Relaxed point defects in LiNd5S8 (I-4)

Each is one defect in a periodic cell, named by the atoms that it adds and removes. Nearby atoms may have rearranged, and its site needn't be the most stable one. Unless it was free, the lattice is the bulk crystal's, which may come from another functional.

Nd in place of one S atom (Li4Nd21S31, charge -2, atomic moments summing to 0.5 μB), loosely relaxed in r2SCAN:
56
Lattice="-8.5341 8.5341 0 8.5341 8.5341 0 0 8.5341 -8.6206" pbc="T T T"
S 2.356 16.742 -8.272
S -1.995 17.69 -8.279
Li -0.246 9.075 -8.241
S -5.457 16.546 -8.183
S 5.787 17.634 -8.248
Li -0.011 16.322 -8.106
Nd -3.002 15.073 -7.573
Nd 5.451 14.839 -7.469
Nd 3.073 10.815 -7.418
S -6.085 13.241 -7.163
Nd 3.51 19.156 -7.207
S 2.716 13.618 -7.096
S -2.722 12.289 -7.034
S -2.844 20.612 -6.981
Nd 0.018 12.848 -6.564
Nd -0.199 21.437 -6.184
S -0.664 7.121 -6.072
S 0.604 10.078 -6.06
S -0.639 15.513 -5.873
S 0.645 18.688 -5.891
Nd -6.379 15.941 -5.56
Nd -2.184 9.693 -5.46
Nd -2.155 18.22 -5.478
Nd 2.146 15.976 -5.431
S -3.714 15.481 -4.814
S 4.854 15.483 -4.78
S 3.664 10.135 -4.688
Li 4.435 12.814 -4.678
S -4.875 10.025 -4.535
Li -4.027 13.04 -4.368
S -1.606 12.253 -3.989
S 1.54 13.435 -3.985
S -7.041 13.38 -3.88
S 6.824 12.243 -3.832
Nd 1.026 10.695 -3.391
Nd -1.06 6.437 -3.26
Nd -7.476 10.642 -3.157
Nd -1.002 14.902 -3.12
S 1.557 7.889 -2.859
S -1.546 9.17 -2.804
S 1.512 16.414 -2.656
S -1.592 17.677 -2.734
Nd -4.256 8.54 -2.222
Nd 4.199 8.619 -2.174
S -3.523 5.84 -1.628
S -5.011 11.238 -1.553
S -3.594 14.439 -1.61
S 3.244 11.252 -1.432
Nd -2.277 11.633 -1.261
Nd 2.156 5.48 -1.225
Nd 2.25 14.021 -1.248
Nd 6.245 11.739 -1.149
S 0.462 2.732 -0.463
S -0.557 5.757 -0.487
S -0.474 13.631 -0.449
Nd 0.705 10.859 -0.043

Nd in place of one Li atom (Li3Nd21S32, charge +2), loosely relaxed in r2SCAN:
56
Lattice="-8.5341 8.5341 0 8.5341 8.5341 0 0 8.5341 -8.6206" pbc="T T T"
S -5.769 16.465 -8.165
S 2.732 16.459 -8.188
S -2.726 17.672 -8.195
S 5.77 17.67 -8.166
Nd 3.251 10.693 -7.473
Nd -3.125 14.933 -7.502
Nd 5.296 14.906 -7.482
Nd 3.128 19.196 -7.499
S -2.731 12.144 -7.012
S 2.708 13.445 -7.006
S -5.809 13.459 -7.008
S -2.71 20.688 -7.013
Nd -0.008 12.807 -6.492
Nd 0.012 21.323 -6.489
S -0.636 7.022 -6.015
S 0.632 10.039 -6.025
S 0.637 18.603 -5.957
S -0.634 15.527 -5.946
Nd -2.197 9.664 -5.37
Nd -6.336 15.93 -5.366
Nd 2.14 15.972 -5.407
Nd -2.137 18.164 -5.415
S -4.898 10.071 -4.707
S 3.672 10.068 -4.705
S -3.63 15.529 -4.715
S 4.872 15.53 -4.714
Li -4.279 12.795 -4.293
Li 4.261 12.797 -4.314
S -1.538 12.163 -3.916
S 6.998 12.196 -3.922
S -6.995 13.435 -3.92
S 1.533 13.406 -3.925
Nd -7.407 10.728 -3.263
Nd -1.132 14.867 -3.26
Nd -1.096 6.391 -3.22
Nd 1.093 10.674 -3.225
S 1.535 7.901 -2.68
S -1.538 9.168 -2.672
S 1.506 16.437 -2.609
S -1.51 17.704 -2.606
Nd 4.26 8.523 -2.152
Nd -4.255 8.54 -2.149
S -3.62 5.822 -1.623
S 3.622 11.24 -1.613
S -4.925 11.258 -1.613
S -3.609 14.339 -1.625
Nd 6.373 11.776 -1.152
Nd 2.163 13.827 -1.16
Nd 2.134 5.408 -1.132
Nd -2.131 11.653 -1.124
S 0.6 2.761 -0.469
S -0.595 14.302 -0.459
S -0.598 5.807 -0.435
S 0.609 11.263 -0.445
Li -0.003 8.529 -0.005
Nd -0.004 17.061 -0.002

Nd in place of one Li atom (Li3Nd21S32, charge +1, atomic moments summing to 0.5 μB), loosely relaxed in r2SCAN:
56
Lattice="-8.5341 8.5341 0 8.5341 8.5341 0 0 8.5341 -8.6206" pbc="T T T"
S -5.772 16.488 -8.156
S 2.722 16.474 -8.186
S -2.726 17.666 -8.208
S 5.761 17.66 -8.174
Nd 3.251 10.693 -7.451
Nd -3.11 14.927 -7.484
Nd 5.302 14.903 -7.467
Nd 3.135 19.201 -7.482
S -2.734 12.138 -7.024
S 2.704 13.443 -7.027
S -5.813 13.464 -7.025
S -2.708 20.684 -7.022
Nd -0.011 12.802 -6.486
Nd 0.01 21.317 -6.48
S -0.642 7.021 -6.013
S 0.649 10.028 -6.008
S -0.64 15.528 -5.938
S 0.647 18.593 -5.941
Nd -2.188 9.668 -5.392
Nd -6.341 15.929 -5.378
Nd 2.131 15.969 -5.415
Nd -2.129 18.163 -5.433
S -4.878 10.083 -4.699
S 3.698 10.085 -4.69
S -3.646 15.52 -4.707
S 4.856 15.52 -4.71
Li -4.281 12.801 -4.295
Li 4.26 12.807 -4.315
S -1.552 12.172 -3.926
S 6.987 12.21 -3.928
S -7 13.43 -3.935
S 1.527 13.399 -3.938
Nd -1.094 6.393 -3.201
Nd -7.389 10.725 -3.245
Nd 1.115 10.667 -3.208
Nd -1.139 14.864 -3.243
S 1.535 7.894 -2.687
S -1.538 9.169 -2.693
S 1.503 16.43 -2.608
S -1.507 17.699 -2.629
Nd -4.257 8.535 -2.14
Nd 4.256 8.521 -2.147
S -3.614 5.817 -1.609
S 3.617 11.241 -1.607
S -4.937 11.258 -1.603
S -3.601 14.33 -1.612
Nd 2.143 5.412 -1.156
Nd 6.367 11.774 -1.169
Nd 2.166 13.825 -1.179
Nd -2.138 11.653 -1.145
S 0.572 2.762 -0.47
S -0.58 14.31 -0.457
S -0.58 5.82 -0.427
S 0.597 11.257 -0.439
Li -0.006 8.536 -0.008
Nd 8.531 8.537 -0.002

One Li vacancy (Li7Nd40S64, charge -1), relaxed in r2SCAN:
111
Lattice="8.5341 8.5341 -8.6206 8.5341 8.5341 8.6206 8.5341 -8.5341 -8.6206" pbc="T T T"
S 17.72 1.566 -14.543
Nd 14.935 1.105 -14.087
S 13.403 -1.555 -13.357
Li 12.807 4.262 -12.929
S 15.53 3.664 -12.522
Nd 18.19 2.155 -11.824
S 15.524 0.643 -11.337
Nd 12.812 0.003 -10.785
S 13.443 -2.719 -10.236
S 12.166 2.72 -10.239
S 13.452 5.796 -10.246
S 21.963 5.828 -10.24
Nd 10.64 -3.148 -9.73
Nd 14.957 3.154 -9.738
Nd 10.637 5.411 -9.714
Nd 19.18 5.383 -9.727
S 9.179 -5.684 -9.038
S 9.145 2.666 -9.029
S 17.669 2.711 -9.031
S 16.468 5.806 -9.033
Li 8.535 0 -8.62
S 11.265 -0.599 -8.209
S 14.36 0.599 -8.212
S 11.382 7.893 -8.203
S 19.733 7.927 -8.214
Nd 13.922 -2.113 -7.504
Nd 11.682 2.113 -7.515
Nd 13.925 6.429 -7.512
Nd 22.485 6.432 -7.527
S 11.275 -3.614 -6.998
S 14.348 3.626 -7.009
S 11.245 4.897 -7.003
S 19.789 4.907 -7.004
Nd 8.548 -4.254 -6.468
Nd 8.523 4.257 -6.468
Nd 17.071 4.259 -6.45
S 7.898 -1.542 -5.919
S 9.172 1.544 -5.92
S 17.71 1.549 -5.906
S 7.884 6.97 -5.923
S 16.431 6.982 -5.918
S 17.708 10.088 -5.919
Nd 10.67 7.431 -5.466
Nd 10.695 -1.107 -5.427
Nd 6.376 1.108 -5.427
Nd 14.914 1.116 -5.418
Nd 19.224 7.416 -5.429
Nd 14.915 9.654 -5.429
S 4.876 -1.551 -4.729
S 13.408 -1.538 -4.721
S 12.194 1.553 -4.728
S 13.396 6.99 -4.729
S 12.202 10.092 -4.735
S 20.743 10.081 -4.729
Li 12.795 4.272 -4.308
S 10.087 -3.66 -3.894
S 6.983 3.662 -3.894
S 15.513 3.669 -3.886
S 10.075 4.872 -3.901
S 18.615 4.859 -3.892
S 15.525 12.21 -3.892
Nd 7.422 -2.157 -3.195
Nd 18.179 2.134 -3.155
Nd 9.649 2.159 -3.195
Nd 7.415 6.381 -3.204
Nd 15.944 6.381 -3.192
Nd 18.195 10.688 -3.192
S 10.078 -0.638 -2.705
S 6.994 0.64 -2.703
S 15.506 0.654 -2.7
S 10.083 7.893 -2.717
S 18.622 7.895 -2.705
S 15.518 9.175 -2.704
Nd 12.794 8.534 -2.165
Nd 4.281 -0.011 -2.147
Nd 12.791 0.013 -2.147
S 3.642 2.708 -1.619
S 12.153 2.74 -1.626
S 13.439 5.817 -1.618
S 12.162 11.256 -1.615
Nd 14.968 3.124 -1.094
Nd 6.425 3.154 -1.106
Nd 10.648 5.382 -1.118
Nd 14.965 11.684 -1.109
S 9.137 2.731 -0.414
S 7.936 5.826 -0.41
S 16.46 5.871 -0.408
S 16.425 14.221 -0.417
Li 8.534 0 -0.003
Li 8.535 8.534 -0.001
S 5.872 0.608 0.406
S 14.222 0.642 0.417
S 11.245 7.937 0.408
S 14.34 9.135 0.412
Nd 3.12 2.103 1.093
Nd 11.68 2.107 1.109
Nd 13.923 6.423 1.105
Nd 11.684 10.649 1.117
S 5.817 3.629 1.615
S 14.361 3.639 1.616
S 11.257 4.91 1.613
S 14.33 12.15 1.622
Nd 8.534 4.278 2.171
S 7.895 6.988 2.714
Nd 10.691 7.42 3.203
S 12.197 10.075 3.9
Li 4.273 4.273 4.306
Li 12.796 12.795 4.306
S 10.092 4.867 4.734
Nd 7.426 6.402 5.466
S 10.1 7.882 5.92
